Relaxed structures: F-43m BN(100) on Cmcm Sr3Sn2O7(100)

10 cells of BN(100) on 2 of Sr3Sn2O7(100), with [02-1] along [01-1]; the film is strained by +1.4% and +0.0% in the plane and −0.3% along its normal. The learned potential PET-MAD placed the film on the substrate, for up to three pairs of terminations. DFT then relaxed up to 6 Å on each side of the interface, with the rest of the substrate held and the rest of the film rigid, and the same atoms of each slab alone.

The interface (80 B, 80 N, 56 O, 16 Sn and 24 Sr atoms), relaxed in r2SCAN+rVV10:
256
Lattice="5.7091 5.7909 0 -5.7091 5.7909 0 0 0 48" pbc="T T F"
O 1.438 1.78 7.176
O -1.439 4.007 7.176
O 1.438 7.571 7.176
O -1.439 9.798 7.176
Sr -1.438 1.554 7.396
Sr 1.43 4.234 7.397
Sr -1.438 7.345 7.396
Sr 1.43 10.025 7.397
O -2.864 5.782 8.933
O -0.008 5.796 8.92
O 2.845 5.782 8.933
O 5.701 5.796 8.92
Sn -1.427 4.35 9.175
Sn 4.282 4.35 9.175
Sn -4.283 7.228 9.174
Sn 1.426 7.228 9.174
O 0.005 2.9 9.484
O -2.849 8.678 9.492
O 0.005 8.69 9.484
O 2.86 8.678 9.492
Sr -1.428 1.466 11.204
Sr 1.431 4.325 11.203
O -1.427 4.738 11.194
O 4.282 4.738 11.194
O -4.288 6.843 11.194
O 1.421 6.843 11.194
Sr -1.428 7.257 11.204
Sr 1.431 10.116 11.203
O -2.854 2.896 12.914
O 0 2.896 12.914
O 2.854 2.895 12.914
O 0 8.686 12.914
Sn -1.427 4.349 13.21
Sn 4.282 4.349 13.21
Sn -4.282 7.233 13.21
Sn 1.427 7.233 13.21
O 0 0 13.452
O -2.854 5.791 13.452
O 0 5.791 13.452
O 2.854 5.791 13.452
Sr -1.427 1.51 15.025
Sr 1.427 4.281 15.025
Sr -1.427 7.301 15.025
Sr 1.427 10.072 15.025
O 1.427 1.758 15.237
O -1.427 4.033 15.237
O 1.427 7.549 15.237
O -1.427 9.824 15.237
O -4.282 4.654 17.409
O 1.427 4.654 17.409
O -1.427 6.928 17.409
O 4.282 6.928 17.409
Sr -1.427 4.405 17.62
Sr 4.282 4.405 17.62
Sr -4.282 7.177 17.62
Sr 1.427 7.177 17.62
O -2.854 2.896 19.193
O 0 2.896 19.193
O 2.854 2.895 19.193
O 0 8.686 19.193
Sn -1.427 1.453 19.435
Sn 1.427 4.338 19.435
Sn -1.427 7.244 19.435
Sn 1.427 10.128 19.435
O 0 0 19.731
O -2.854 5.791 19.731
O 0 5.791 19.731
O 2.854 5.791 19.731
O 1.283 3.979 21.431
Sr -1.358 4.356 21.416
O -1.287 7.579 21.445
O 1.326 9.758 21.437
O -1.456 1.836 21.509
Sr -4.284 7.217 21.468
Sr 1.465 7.209 21.493
Sr -1.374 10.143 21.482
O -2.75 5.609 23.076
O 2.969 5.671 23.187
O 0.185 5.848 23.348
O 0.103 0.226 23.36
O 2.617 2.663 23.384
Sn 1.473 4.286 23.444
Sn -1.413 7.277 23.423
Sn 1.376 10.182 23.43
Sn 4.204 7.285 23.566
O -0.197 8.963 23.677
O 2.612 8.576 23.818
O -0.186 3.071 23.907
Sr -1.777 4.534 25.221
O -1.491 6.968 25.315
Sr 1.543 1.763 25.474
Sr 1.236 6.761 25.62
O 3.825 6.856 25.633
Sr -1.077 10.257 25.626
O 2.089 4.253 25.715
O -4.204 5.079 25.705
B 3.725 7.022 27.043
B 2.302 3.814 27.071
B -4.335 5.528 27.067
B 0.118 8.272 27.6
B -0.925 4.697 27.663
N -3.339 6.37 27.718
N -0.951 1.797 27.811
N 1.347 3.003 27.764
N -2.088 4.106 27.795
N 3.506 4.136 27.786
N 0.197 5.356 27.774
N 2.545 6.512 27.752
N 1.329 8.755 27.763
N 0.175 11.052 27.794
N -1.003 7.65 27.85
B -3.847 7.583 28.623
B -0.38 0.649 28.666
B -1.506 2.891 28.698
B 0.796 4.082 28.709
B -2.733 5.33 28.676
B 3.042 5.328 28.659
B -0.408 6.493 28.732
B 1.956 7.574 28.68
B -1.641 8.822 28.701
B 0.706 9.971 28.721
N 0.74 1.239 29.591
N -0.383 3.54 29.605
N -3.824 4.702 29.602
N 1.877 4.736 29.599
N -1.558 5.893 29.597
N 4.175 5.859 29.599
N 0.763 7.025 29.601
N -2.706 8.177 29.594
N 3.034 8.195 29.609
N -0.429 9.369 29.613
B 0.18 2.384 30.496
B -3.255 3.555 30.499
B 2.447 3.556 30.496
B -0.973 4.711 30.503
B -4.401 5.881 30.496
B 1.314 5.872 30.503
B -2.128 7.043 30.499
B 3.605 7.015 30.496
B 0.167 8.198 30.504
B -0.98 10.517 30.504
N -0.973 1.818 31.399
N 1.311 2.977 31.399
N -2.115 4.135 31.399
N 3.595 4.135 31.399
N 0.169 5.293 31.399
N -3.256 6.451 31.399
N 2.453 6.451 31.399
N -0.973 7.609 31.399
N 1.311 8.768 31.399
N 0.169 11.084 31.399
B -0.402 0.66 32.3
B -1.544 2.977 32.3
B 0.74 4.135 32.3
B -2.685 5.293 32.3
B 3.024 5.293 32.3
B -0.402 6.451 32.3
B -3.827 7.609 32.3
B 1.882 7.609 32.3
B -1.544 8.768 32.3
B 0.74 9.926 32.3
N 0.74 1.239 33.2
N -0.402 3.556 33.2
N -3.827 4.714 33.2
N 1.882 4.714 33.2
N -1.544 5.872 33.2
N 4.165 5.872 33.2
N 0.74 7.03 33.2
N -2.685 8.188 33.2
N 3.024 8.188 33.2
N -0.402 9.347 33.2
B 0.169 2.397 34.1
B -3.256 3.556 34.1
B 2.453 3.556 34.1
B -0.973 4.714 34.1
B -4.398 5.872 34.1
B 1.311 5.872 34.1
B -2.115 7.03 34.1
B 3.595 7.03 34.1
B 0.169 8.188 34.1
B -0.973 10.505 34.1
N -0.973 1.818 35
N 1.311 2.977 35
N -2.115 4.135 35
N 3.595 4.135 35
N 0.169 5.293 35
N -3.256 6.451 35
N 2.453 6.451 35
N -0.973 7.609 35
N 1.311 8.768 35
N 0.169 11.084 35
B -0.402 0.66 35.9
B -1.544 2.977 35.9
B 0.74 4.135 35.9
B -2.685 5.293 35.9
B 3.024 5.293 35.9
B -0.402 6.451 35.9
B -3.827 7.609 35.9
B 1.882 7.609 35.9
B -1.544 8.768 35.9
B 0.74 9.926 35.9
N 0.74 1.239 36.8
N -0.402 3.556 36.8
N -3.827 4.714 36.8
N 1.882 4.714 36.8
N -1.544 5.872 36.8
N 4.165 5.872 36.8
N 0.74 7.03 36.8
N -2.685 8.188 36.8
N 3.024 8.188 36.8
N -0.402 9.347 36.8
B 0.169 2.398 37.685
B -3.256 3.556 37.685
B 2.453 3.556 37.683
B -0.972 4.714 37.683
B -4.397 5.872 37.683
B 1.311 5.872 37.685
B -2.115 7.031 37.685
B 3.595 7.03 37.683
B 0.17 8.188 37.683
B -0.973 10.505 37.685
N -0.987 1.811 38.59
N 1.323 2.983 38.59
N -2.102 4.141 38.59
N 3.58 4.127 38.59
N 0.155 5.286 38.59
N -3.271 6.444 38.59
N 2.465 6.458 38.59
N -0.96 7.616 38.59
N 1.297 8.76 38.59
N 0.181 11.09 38.59
B -0.403 0.66 39.496
B -1.544 2.977 39.492
B 0.739 4.135 39.496
B -2.686 5.293 39.496
B 3.023 5.293 39.492
B -0.402 6.452 39.492
B -3.828 7.61 39.492
B 1.881 7.609 39.496
B -1.545 8.767 39.496
B 0.739 9.926 39.492
N 0.73 1.254 40.4
N -0.396 3.538 40.396
N -3.821 4.697 40.396
N 1.871 4.729 40.4
N -1.554 5.887 40.4
N 4.171 5.855 40.396
N 0.746 7.013 40.396
N -2.68 8.171 40.396
N 3.013 8.203 40.4
N -0.412 9.361 40.4
B 0.167 2.397 40.773
B -3.259 3.556 40.773
B 1.308 5.872 40.773
B -2.117 7.03 40.773
B -0.975 10.505 40.773

The strained slab of F-43m BN(100) alone (80 B and 80 N atoms), relaxed in r2SCAN+rVV10:
160
Lattice="5.7091 5.7909 0 -5.7091 5.7909 0 0 0 26.88" pbc="T T F"
B 2.418 3.559 6.736
B -1.01 4.718 6.743
B -4.434 5.877 6.739
B 3.559 7.035 6.742
B 0.133 8.198 6.736
N -1.02 1.817 7.135
N 1.289 2.986 7.132
N -2.139 4.146 7.136
N 3.546 4.132 7.134
N 0.12 5.291 7.14
N -3.305 6.451 7.135
N 2.43 6.464 7.139
N -0.996 7.627 7.133
N 1.262 8.769 7.133
N 0.147 11.094 7.134
B -0.436 0.665 8.036
B -1.576 2.983 8.032
B 0.705 4.136 8.036
B -2.721 5.299 8.037
B 2.989 5.296 8.033
B -0.442 6.46 8.031
B -3.865 7.614 8.033
B 1.845 7.618 8.037
B -1.58 8.774 8.039
B 0.706 9.932 8.034
N 0.697 1.258 8.95
N -0.432 3.552 8.949
N -3.855 4.707 8.948
N 1.839 4.732 8.946
N -1.587 5.892 8.948
N 4.135 5.87 8.946
N 0.709 7.021 8.944
N -2.719 8.184 8.947
N 2.983 8.21 8.945
N -0.444 9.367 8.949
B 0.135 2.407 9.845
B -3.29 3.563 9.846
B 2.419 3.564 9.846
B -1.007 4.723 9.846
B -4.431 5.879 9.845
B 1.278 5.88 9.846
B -2.149 7.041 9.845
B 3.56 7.04 9.845
B 0.136 8.195 9.843
B -1.008 10.515 9.845
N -1.007 1.828 10.745
N 1.277 2.986 10.745
N -2.149 4.144 10.745
N 3.56 4.144 10.745
N 0.135 5.302 10.745
N -3.291 6.46 10.745
N 2.418 6.46 10.745
N -1.007 7.619 10.745
N 1.277 8.777 10.745
N 0.135 11.093 10.745
B -0.436 0.669 11.645
B -1.578 2.986 11.645
B 0.706 4.144 11.645
B -2.72 5.302 11.645
B 2.989 5.302 11.645
B -0.436 6.46 11.645
B -3.861 7.619 11.645
B 1.848 7.619 11.645
B -1.578 8.777 11.645
B 0.706 9.935 11.645
N 0.706 1.249 12.545
N -0.436 3.565 12.545
N -3.861 4.723 12.545
N 1.848 4.723 12.545
N -1.578 5.881 12.545
N 4.131 5.881 12.545
N 0.706 7.04 12.545
N -2.72 8.198 12.545
N 2.989 8.198 12.545
N -0.436 9.356 12.545
B 0.135 2.407 13.445
B -3.291 3.565 13.445
B 2.418 3.565 13.445
B -1.007 4.723 13.445
B -4.432 5.881 13.445
B 1.277 5.881 13.445
B -2.149 7.04 13.445
B 3.56 7.04 13.445
B 0.135 8.198 13.445
B -1.007 10.514 13.445
N -1.007 1.828 14.345
N 1.277 2.986 14.345
N -2.149 4.144 14.345
N 3.56 4.144 14.345
N 0.135 5.302 14.345
N -3.291 6.46 14.345
N 2.418 6.46 14.345
N -1.007 7.619 14.345
N 1.277 8.777 14.345
N 0.135 11.093 14.345
B -0.436 0.669 15.245
B -1.578 2.986 15.245
B 0.706 4.144 15.245
B -2.72 5.302 15.245
B 2.989 5.302 15.245
B -0.436 6.46 15.245
B -3.861 7.619 15.245
B 1.848 7.619 15.245
B -1.578 8.777 15.245
B 0.706 9.935 15.245
N 0.706 1.249 16.145
N -0.436 3.565 16.145
N -3.861 4.723 16.145
N 1.848 4.723 16.145
N -1.578 5.881 16.145
N 4.131 5.881 16.145
N 0.706 7.04 16.145
N -2.72 8.198 16.145
N 2.989 8.198 16.145
N -0.436 9.356 16.145
B 0.135 2.407 17.03
B -3.291 3.565 17.03
B 2.419 3.565 17.029
B -1.006 4.723 17.029
B -4.432 5.881 17.029
B 1.277 5.882 17.03
B -2.149 7.04 17.03
B 3.561 7.04 17.029
B 0.135 8.198 17.029
B -1.007 10.514 17.03
N -1.021 1.821 17.935
N 1.289 2.992 17.935
N 3.546 4.137 17.935
N -2.136 4.151 17.935
N 0.121 5.295 17.935
N -3.305 6.453 17.935
N 2.431 6.467 17.935
N -0.995 7.625 17.935
N 1.262 8.77 17.935
N 0.147 11.1 17.935
B -0.437 0.67 18.841
B -1.579 2.986 18.838
B 0.705 4.144 18.841
B -2.721 5.302 18.841
B 2.989 5.303 18.838
B -0.437 6.461 18.838
B -3.862 7.619 18.838
B 1.847 7.619 18.841
B -1.579 8.777 18.841
B 0.705 9.935 18.838
N 0.695 1.263 19.745
N -0.43 3.548 19.741
N -3.856 4.706 19.741
N 1.837 4.738 19.745
N -1.588 5.896 19.745
N 4.137 5.864 19.741
N 0.712 7.022 19.741
N -2.714 8.18 19.741
N 2.979 8.212 19.745
N -0.447 9.37 19.745
B 0.132 2.407 20.118
B -3.293 3.565 20.118
B 1.274 5.881 20.118
B -2.151 7.039 20.118
B -1.01 10.514 20.118
